Relaxed structures from a DFT study of Ru on Rh's site at the top of the slip by 1/6[11-2] on (111) in Rh (Fm-3m)

They can include metastable forms and reference structures, such as a clean host or a free molecule. Learned potentials proposed many of the starting structures, and made any amorphous part.

A guest at one site (Rh119Ru), relaxed in r2SCAN with the slip held:
120
Lattice="8.0634 -4.6554 0 0 9.3109 0 -0.5913 1.2104 22.0072" pbc="T T T"
Rh 5.375 -1.552 1.066
Rh 1.344 0.776 1.068
Rh 4.031 0.776 1.068
Rh 6.719 0.776 1.066
Rh -0.001 3.104 1.068
Rh 2.688 3.104 1.067
Rh 5.377 3.104 1.069
Rh 1.344 5.431 1.066
Rh 4.032 5.431 1.066
Rh 6.72 5.431 1.066
Rh 0 7.759 1.066
Rh 2.688 7.758 1.068
Rh 4.032 -0.775 3.263
Rh 6.721 -0.777 3.259
Rh 0.001 1.551 3.263
Rh 2.688 1.552 3.264
Rh 5.375 1.551 3.263
Rh 1.345 3.879 3.263
Rh 4.031 3.88 3.263
Rh 6.717 3.878 3.257
Rh 0 6.207 3.263
Rh 2.688 6.209 3.259
Rh 5.376 6.208 3.263
Rh 1.344 8.536 3.263
Rh 6.721 -2.328 5.458
Rh 2.687 0.001 5.461
Rh 5.378 -0.001 5.454
Rh 1.344 2.327 5.461
Rh 4.031 2.327 5.461
Rh 6.719 2.328 5.459
Rh 0 4.655 5.459
Rh 2.688 4.659 5.453
Rh 5.376 4.655 5.459
Rh 1.344 6.984 5.458
Rh 4.032 6.983 5.459
Rh -0.003 9.309 5.452
Rh -0.007 3.107 7.646
Rh 2.687 7.752 7.646
Rh 5.374 -1.552 7.65
Rh 1.356 0.783 7.673
Rh 4.025 0.782 7.665
Rh 6.717 0.776 7.652
Rh 2.69 3.095 7.664
Rh 5.38 3.106 7.651
Rh 1.344 5.43 7.65
Rh 4.03 5.429 7.653
Rh 6.721 5.431 7.65
Rh 0.001 7.76 7.65
Rh 4.028 -0.765 9.83
Rh 6.72 -0.777 9.833
Ru 2.675 1.544 9.816
Rh 0.013 1.554 9.834
Rh 5.364 1.553 9.835
Rh 1.351 3.871 9.83
Rh 4.027 3.868 9.835
Rh 6.723 3.882 9.835
Rh -0.001 6.209 9.834
Rh 2.688 6.208 9.833
Rh 5.377 6.205 9.834
Rh 1.352 8.545 9.834
Rh 4.781 -1.891 12.109
Rh 7.469 -1.894 12.114
Rh 0.75 0.433 12.118
Rh 3.44 0.443 12.091
Rh 6.129 0.434 12.114
Rh 2.103 2.758 12.089
Rh 4.788 2.764 12.119
Rh 7.472 2.763 12.114
Rh 0.753 5.087 12.109
Rh 3.441 5.09 12.114
Rh 6.128 5.09 12.114
Rh 2.095 7.415 12.114
Rh 7.473 -3.444 14.297
Rh 3.439 -1.118 14.297
Rh 6.127 -1.117 14.296
Rh 2.098 1.211 14.292
Rh 4.783 1.21 14.295
Rh 7.473 1.21 14.296
Rh 0.752 3.538 14.297
Rh 3.439 3.537 14.295
Rh 6.13 3.539 14.299
Rh 2.096 5.864 14.296
Rh 4.785 5.866 14.296
Rh 0.754 8.194 14.297
Rh 6.128 -2.669 16.488
Rh 2.097 -0.341 16.488
Rh 4.784 -0.341 16.488
Rh 7.471 -0.341 16.489
Rh 0.753 1.986 16.487
Rh 3.44 1.986 16.485
Rh 6.128 1.987 16.488
Rh 2.096 4.314 16.487
Rh 4.785 4.314 16.489
Rh 7.473 4.314 16.489
Rh 0.753 6.641 16.488
Rh 3.44 6.641 16.488
Rh 4.784 -1.893 18.684
Rh 7.472 -1.893 18.685
Rh 0.753 0.435 18.684
Rh 3.44 0.435 18.684
Rh 6.129 0.434 18.682
Rh 2.097 2.762 18.682
Rh 4.784 2.762 18.684
Rh 7.472 2.762 18.684
Rh 0.753 5.09 18.685
Rh 3.44 5.091 18.683
Rh 6.128 5.09 18.683
Rh 2.096 7.418 18.684
Rh 7.472 -3.445 20.879
Rh 3.44 -1.117 20.879
Rh 6.128 -1.117 20.879
Rh 2.097 1.211 20.88
Rh 4.784 1.211 20.878
Rh 7.472 1.21 20.879
Rh 0.753 3.538 20.88
Rh 3.44 3.538 20.88
Rh 6.128 3.538 20.879
Rh 2.097 5.866 20.878
Rh 4.784 5.865 20.879
Rh 0.753 8.194 20.879

A guest at one site (Rh119Ru), relaxed in r2SCAN with the slip held:
120
Lattice="8.0634 -4.6554 0 0 9.3109 0 -0.5913 1.2104 22.0072" pbc="T T T"
Rh 5.377 -1.552 1.064
Rh 1.344 0.776 1.069
Rh 4.031 0.776 1.067
Rh 6.719 0.776 1.067
Rh 0.001 3.103 1.067
Rh 2.687 3.103 1.067
Rh 5.375 3.103 1.065
Rh 1.344 5.433 1.065
Rh 4.032 5.431 1.067
Rh 6.72 5.431 1.067
Rh 0 7.76 1.067
Rh 2.688 7.76 1.068
Rh 4.034 -0.778 3.257
Rh 6.721 -0.777 3.263
Rh 0.001 1.551 3.266
Rh 2.687 1.551 3.266
Rh 5.375 1.551 3.263
Rh 1.344 3.883 3.257
Rh 4.031 3.879 3.263
Rh 6.716 3.878 3.256
Rh 0 6.208 3.263
Rh 2.688 6.208 3.263
Rh 5.376 6.207 3.263
Rh 1.344 8.536 3.266
Rh 6.716 -2.326 5.456
Rh 2.679 0.005 5.472
Rh 5.375 0.001 5.459
Rh 1.344 2.319 5.471
Rh 4.036 2.33 5.456
Rh 6.72 2.328 5.459
Rh 0 4.654 5.459
Rh 2.688 4.654 5.459
Rh 5.377 4.656 5.459
Rh 1.344 6.979 5.457
Rh 4.031 6.984 5.459
Rh 0.008 9.315 5.471
Rh 5.375 -1.551 7.649
Rh 4.015 0.775 7.65
Rh 0.005 3.091 7.649
Rh 2.679 3.09 7.649
Rh 5.375 3.104 7.648
Rh 1.344 5.431 7.649
Rh 6.735 5.431 7.649
Rh 0.008 7.773 7.649
Rh 2.68 7.77 7.649
Ru 1.349 0.779 7.66
Rh 6.72 0.777 7.65
Rh 4.032 5.431 7.65
Rh 4.035 -0.779 9.835
Rh 6.719 -0.776 9.831
Rh 0.002 1.545 9.821
Rh 2.69 1.553 9.823
Rh 5.376 1.551 9.83
Rh 1.343 3.883 9.835
Rh 4.032 3.88 9.83
Rh 6.716 3.878 9.836
Rh 0.001 6.208 9.831
Rh 2.688 6.207 9.831
Rh 5.377 6.208 9.832
Rh 1.339 8.539 9.822
Rh 4.784 -1.894 12.114
Rh 7.473 -1.889 12.116
Rh 0.752 0.434 12.11
Rh 3.439 0.435 12.11
Rh 6.127 0.435 12.112
Rh 2.096 2.761 12.109
Rh 4.784 2.762 12.113
Rh 7.472 2.762 12.112
Rh 0.752 5.09 12.113
Rh 3.44 5.089 12.112
Rh 6.128 5.09 12.112
Rh 2.101 7.416 12.117
Rh 7.473 -3.445 14.295
Rh 3.441 -1.117 14.298
Rh 6.128 -1.117 14.296
Rh 2.096 1.21 14.294
Rh 4.784 1.211 14.296
Rh 7.472 1.211 14.296
Rh 0.753 3.539 14.298
Rh 3.44 3.538 14.296
Rh 6.129 3.538 14.297
Rh 2.096 5.866 14.296
Rh 4.784 5.865 14.296
Rh 0.753 8.194 14.295
Rh 6.128 -2.669 16.488
Rh 2.096 -0.341 16.488
Rh 4.785 -0.341 16.487
Rh 7.472 -0.342 16.489
Rh 0.753 1.986 16.487
Rh 3.44 1.986 16.487
Rh 6.128 1.987 16.488
Rh 2.097 4.314 16.487
Rh 4.784 4.314 16.488
Rh 7.472 4.314 16.488
Rh 0.752 6.642 16.488
Rh 3.44 6.642 16.488
Rh 4.784 -1.893 18.684
Rh 7.472 -1.893 18.685
Rh 0.753 0.435 18.685
Rh 3.44 0.435 18.683
Rh 6.128 0.434 18.683
Rh 2.096 2.762 18.684
Rh 4.784 2.762 18.684
Rh 7.472 2.762 18.684
Rh 0.753 5.09 18.684
Rh 3.44 5.09 18.684
Rh 6.128 5.09 18.684
Rh 2.096 7.418 18.684
Rh 7.472 -3.445 20.879
Rh 3.44 -1.117 20.878
Rh 6.127 -1.117 20.88
Rh 2.096 1.21 20.88
Rh 4.784 1.211 20.878
Rh 7.472 1.21 20.878
Rh 0.753 3.538 20.88
Rh 3.441 3.538 20.881
Rh 6.128 3.538 20.879
Rh 2.097 5.866 20.878
Rh 4.784 5.866 20.878
Rh 0.753 8.193 20.881

A guest at one site (Rh119Ru), relaxed in r2SCAN with the slip held:
120
Lattice="8.0634 -4.6554 0 0 9.3109 0 -0.5913 1.2104 22.0072" pbc="T T T"
Rh 5.376 -1.552 1.067
Rh 1.344 0.777 1.071
Rh 4.035 0.774 1.062
Rh 6.72 0.776 1.067
Rh 0.001 3.103 1.07
Rh 2.687 3.103 1.07
Rh 5.375 3.103 1.068
Rh 1.344 5.435 1.062
Rh 4.031 5.431 1.068
Rh 6.716 5.429 1.062
Rh 0 7.76 1.067
Rh 2.688 7.76 1.068
Rh 4.031 -0.775 3.263
Rh 6.716 -0.774 3.26
Rh 0.007 1.556 3.274
Rh 2.68 1.556 3.275
Rh 5.375 1.553 3.263
Rh 1.344 3.871 3.274
Rh 4.035 3.881 3.26
Rh 6.721 3.88 3.264
Rh 0 6.206 3.263
Rh 2.688 6.206 3.263
Rh 5.377 6.208 3.263
Rh 1.344 8.531 3.261
Rh 6.734 -2.328 5.457
Rh 2.681 0.013 5.458
Rh 5.376 0 5.457
Ru 1.344 2.328 5.458
Rh 4.018 2.328 5.458
Rh 6.72 2.328 5.457
Rh 0.007 4.643 5.458
Rh 2.681 4.643 5.458
Rh 5.375 4.655 5.458
Rh 1.344 6.983 5.457
Rh 4.031 6.983 5.457
Rh 0.007 9.323 5.458
Rh 5.377 -1.553 7.648
Rh 1.344 0.785 7.637
Rh 6.721 0.775 7.648
Rh 0.008 3.099 7.636
Rh 2.679 3.099 7.636
Rh 5.374 3.103 7.648
Rh 4.03 5.431 7.648
Rh 0 7.761 7.648
Rh 2.688 7.761 7.648
Rh 4.035 0.774 7.651
Rh 1.344 5.435 7.65
Rh 6.716 5.429 7.651
Rh 4.03 -0.776 9.833
Rh 6.716 -0.774 9.838
Rh 0 1.552 9.83
Rh 2.687 1.553 9.829
Rh 5.375 1.552 9.832
Rh 1.345 3.879 9.828
Rh 4.035 3.881 9.838
Rh 6.72 3.88 9.832
Rh -0.001 6.206 9.832
Rh 2.688 6.207 9.832
Rh 5.376 6.208 9.832
Rh 1.344 8.531 9.838
Rh 4.785 -1.893 12.113
Rh 7.473 -1.893 12.111
Rh 0.753 0.435 12.112
Rh 3.44 0.434 12.112
Rh 6.127 0.435 12.115
Rh 2.096 2.762 12.11
Rh 4.784 2.762 12.114
Rh 7.472 2.762 12.112
Rh 0.753 5.09 12.112
Rh 3.44 5.09 12.114
Rh 6.129 5.09 12.112
Rh 2.096 7.417 12.115
Rh 7.472 -3.445 14.296
Rh 3.44 -1.118 14.297
Rh 6.128 -1.118 14.297
Rh 2.096 1.211 14.296
Rh 4.784 1.21 14.296
Rh 7.472 1.21 14.297
Rh 0.753 3.538 14.295
Rh 3.44 3.538 14.297
Rh 6.128 3.538 14.297
Rh 2.096 5.866 14.296
Rh 4.785 5.866 14.297
Rh 0.752 8.194 14.297
Rh 6.129 -2.669 16.488
Rh 2.096 -0.341 16.488
Rh 4.784 -0.341 16.488
Rh 7.472 -0.341 16.489
Rh 0.753 1.987 16.489
Rh 3.44 1.986 16.488
Rh 6.128 1.986 16.488
Rh 2.096 4.314 16.489
Rh 4.784 4.314 16.488
Rh 7.472 4.314 16.488
Rh 0.753 6.642 16.488
Rh 3.44 6.641 16.488
Rh 4.784 -1.893 18.683
Rh 7.472 -1.893 18.685
Rh 0.753 0.434 18.686
Rh 3.44 0.434 18.683
Rh 6.128 0.435 18.685
Rh 2.096 2.762 18.685
Rh 4.784 2.762 18.683
Rh 7.472 2.762 18.683
Rh 0.753 5.09 18.685
Rh 3.441 5.09 18.686
Rh 6.128 5.09 18.684
Rh 2.097 7.418 18.683
Rh 7.472 -3.444 20.88
Rh 3.44 -1.117 20.88
Rh 6.129 -1.118 20.88
Rh 2.096 1.211 20.88
Rh 4.786 1.21 20.877
Rh 7.473 1.21 20.88
Rh 0.753 3.538 20.881
Rh 3.44 3.538 20.88
Rh 6.128 3.538 20.88
Rh 2.096 5.865 20.88
Rh 4.783 5.865 20.877
Rh 0.753 8.195 20.877

A guest at one site (Rh119Ru), relaxed in r2SCAN with the slip held:
120
Lattice="8.0634 -4.6554 0 0 9.3109 0 -0.5913 1.2104 22.0072" pbc="T T T"
Rh 5.374 -1.551 1.068
Rh 1.351 0.78 1.079
Rh 4.024 0.78 1.08
Rh 6.718 0.777 1.068
Rh -0.004 3.106 1.065
Rh 2.688 3.095 1.079
Rh 5.379 3.106 1.065
Rh 1.344 5.43 1.068
Rh 4.032 5.43 1.068
Rh 6.721 5.432 1.068
Rh 0.001 7.76 1.068
Rh 2.688 7.755 1.065
Rh 4.025 -0.763 3.262
Rh 6.72 -0.776 3.262
Rh 0.014 1.552 3.262
Ru 2.687 1.551 3.261
Rh 5.361 1.552 3.262
Rh 1.351 3.867 3.261
Rh 4.025 3.867 3.262
Rh 6.72 3.879 3.262
Rh 0 6.207 3.262
Rh 2.688 6.207 3.262
Rh 5.375 6.207 3.262
Rh 1.351 8.548 3.262
Rh 2.688 0.009 5.445
Rh 1.352 2.324 5.444
Rh 4.024 2.323 5.445
Rh 6.721 -2.329 5.456
Rh 5.379 -0.002 5.459
Rh 6.718 2.327 5.456
Rh 0.002 4.655 5.456
Rh 2.688 4.659 5.459
Rh 5.374 4.655 5.456
Rh 1.344 6.985 5.456
Rh 4.032 6.985 5.456
Rh -0.003 9.309 5.459
Rh 5.375 -1.551 7.648
Rh 1.345 0.776 7.646
Rh 4.031 0.776 7.646
Rh 6.719 0.776 7.648
Rh 2.688 3.103 7.645
Rh 1.344 5.431 7.648
Rh 4.032 5.431 7.648
Rh 6.72 5.432 7.648
Rh 0.001 7.759 7.648
Rh -0.003 3.105 7.653
Rh 5.379 3.105 7.653
Rh 2.687 7.756 7.654
Rh 4.031 -0.776 9.833
Rh 6.72 -0.774 9.835
Rh 0 1.551 9.833
Rh 2.688 1.552 9.831
Rh 5.375 1.552 9.832
Rh 1.344 3.879 9.832
Rh 4.031 3.879 9.832
Rh 6.719 3.879 9.834
Rh 0 6.207 9.832
Rh 2.689 6.206 9.835
Rh 5.376 6.207 9.832
Rh 1.344 8.535 9.833
Rh 4.784 -1.893 12.113
Rh 7.472 -1.893 12.114
Rh 0.753 0.435 12.113
Rh 3.44 0.435 12.113
Rh 6.128 0.434 12.112
Rh 2.096 2.762 12.111
Rh 4.784 2.762 12.113
Rh 7.472 2.762 12.113
Rh 0.753 5.09 12.113
Rh 3.44 5.09 12.112
Rh 6.128 5.09 12.113
Rh 2.097 7.418 12.114
Rh 7.472 -3.445 14.297
Rh 3.44 -1.117 14.297
Rh 6.128 -1.117 14.297
Rh 2.097 1.211 14.297
Rh 4.784 1.211 14.296
Rh 7.472 1.21 14.296
Rh 0.753 3.538 14.298
Rh 3.44 3.538 14.297
Rh 6.128 3.538 14.297
Rh 2.097 5.866 14.296
Rh 4.784 5.866 14.296
Rh 0.753 8.194 14.297
Rh 6.128 -2.669 16.488
Rh 2.097 -0.342 16.49
Rh 4.784 -0.341 16.487
Rh 7.471 -0.341 16.49
Rh 0.753 1.986 16.489
Rh 3.44 1.986 16.489
Rh 6.128 1.986 16.487
Rh 2.097 4.314 16.489
Rh 4.785 4.314 16.49
Rh 7.472 4.314 16.488
Rh 0.752 6.642 16.488
Rh 3.441 6.642 16.488
Rh 4.784 -1.893 18.685
Rh 7.473 -1.894 18.685
Rh 0.753 0.435 18.685
Rh 3.44 0.435 18.685
Rh 6.13 0.434 18.682
Rh 2.097 2.762 18.686
Rh 4.784 2.762 18.685
Rh 7.472 2.762 18.685
Rh 0.753 5.09 18.685
Rh 3.44 5.09 18.685
Rh 6.127 5.089 18.682
Rh 2.097 7.419 18.682
Rh 7.469 -3.447 20.875
Rh 3.44 -1.117 20.88
Rh 6.129 -1.118 20.88
Rh 2.096 1.211 20.883
Rh 4.787 1.209 20.875
Rh 7.473 1.21 20.88
Rh 0.753 3.538 20.882
Rh 3.44 3.538 20.883
Rh 6.128 3.538 20.88
Rh 2.097 5.869 20.874
Rh 4.784 5.865 20.88
Rh 0.753 8.194 20.88

A guest at one site (Rh119Ru), relaxed in r2SCAN with the slip held:
120
Lattice="8.0634 -4.6554 0 0 9.3109 0 -0.5913 1.2104 22.0072" pbc="T T T"
Rh 5.376 -1.552 1.067
Ru 1.344 0.776 1.066
Rh 4.017 0.776 1.067
Rh 6.72 0.776 1.067
Rh 0.007 3.091 1.066
Rh 2.68 3.091 1.067
Rh 5.376 3.104 1.067
Rh 1.344 5.431 1.067
Rh 4.032 5.431 1.067
Rh 6.734 5.431 1.066
Rh 0.007 7.772 1.067
Rh 2.681 7.771 1.067
Rh 0.007 1.547 3.248
Rh 2.68 1.547 3.249
Rh 1.344 8.544 3.249
Rh 4.036 -0.778 3.263
Rh 6.721 -0.776 3.26
Rh 5.374 1.551 3.261
Rh 1.344 3.884 3.263
Rh 4.03 3.879 3.26
Rh 6.716 3.878 3.263
Rh 0 6.209 3.26
Rh 2.688 6.209 3.26
Rh 5.377 6.206 3.261
Rh 6.717 -2.326 5.462
Rh 2.687 0 5.454
Rh 5.375 0 5.457
Rh 1.344 2.327 5.454
Rh 4.035 2.329 5.463
Rh 6.72 2.328 5.457
Rh 0 4.655 5.457
Rh 2.688 4.655 5.457
Rh 5.376 4.656 5.457
Rh 1.344 6.979 5.462
Rh 4.031 6.983 5.457
Rh 0.001 9.311 5.454
Rh 1.344 0.776 7.647
Rh 4.031 0.776 7.649
Rh 6.72 0.776 7.649
Rh 0 3.103 7.649
Rh 2.688 3.103 7.649
Rh 4.032 5.431 7.649
Rh 6.72 5.432 7.648
Rh 0.001 7.759 7.649
Rh 2.687 7.759 7.649
Rh 5.374 -1.551 7.651
Rh 5.378 3.105 7.651
Rh 1.344 5.43 7.651
Rh 4.032 -0.777 9.831
Rh 6.72 -0.776 9.834
Rh 0 1.552 9.832
Rh 2.688 1.552 9.832
Rh 5.375 1.552 9.833
Rh 1.343 3.88 9.832
Rh 4.031 3.879 9.833
Rh 6.719 3.879 9.831
Rh 0 6.208 9.833
Rh 2.688 6.208 9.834
Rh 5.376 6.207 9.834
Rh 1.344 8.535 9.832
Rh 4.784 -1.893 12.113
Rh 7.472 -1.893 12.114
Rh 0.753 0.435 12.113
Rh 3.44 0.435 12.112
Rh 6.128 0.434 12.113
Rh 2.097 2.762 12.114
Rh 4.784 2.762 12.113
Rh 7.472 2.762 12.113
Rh 0.753 5.09 12.113
Rh 3.44 5.089 12.113
Rh 6.129 5.09 12.113
Rh 2.097 7.418 12.113
Rh 7.472 -3.445 14.297
Rh 3.44 -1.117 14.296
Rh 6.127 -1.117 14.298
Rh 2.096 1.211 14.297
Rh 4.784 1.21 14.296
Rh 7.472 1.21 14.296
Rh 0.753 3.538 14.297
Rh 3.441 3.539 14.299
Rh 6.128 3.538 14.296
Rh 2.097 5.866 14.296
Rh 4.784 5.866 14.296
Rh 0.753 8.193 14.298
Rh 6.129 -2.67 16.489
Rh 2.097 -0.341 16.489
Rh 4.786 -0.342 16.486
Rh 7.473 -0.341 16.489
Rh 0.753 1.986 16.49
Rh 3.44 1.986 16.489
Rh 6.128 1.986 16.489
Rh 2.096 4.314 16.489
Rh 4.783 4.313 16.486
Rh 7.472 4.315 16.489
Rh 0.753 6.643 16.486
Rh 3.44 6.642 16.489
Rh 4.785 -1.894 18.685
Rh 7.473 -1.894 18.687
Rh 0.753 0.435 18.688
Rh 3.443 0.433 18.68
Rh 6.129 0.434 18.685
Rh 2.096 2.762 18.688
Rh 4.784 2.762 18.685
Rh 7.472 2.763 18.685
Rh 0.753 5.094 18.68
Rh 3.44 5.09 18.685
Rh 6.125 5.088 18.679
Rh 2.096 7.418 18.685
Rh 7.48 -3.441 20.892
Rh 3.439 -1.117 20.881
Rh 6.124 -1.115 20.877
Rh 2.089 1.215 20.892
Rh 4.783 1.211 20.881
Rh 7.472 1.209 20.881
Rh 0.753 3.53 20.892
Rh 3.444 3.54 20.878
Rh 6.13 3.539 20.881
Rh 2.096 5.864 20.881
Rh 4.786 5.867 20.88
Rh 0.753 8.19 20.878
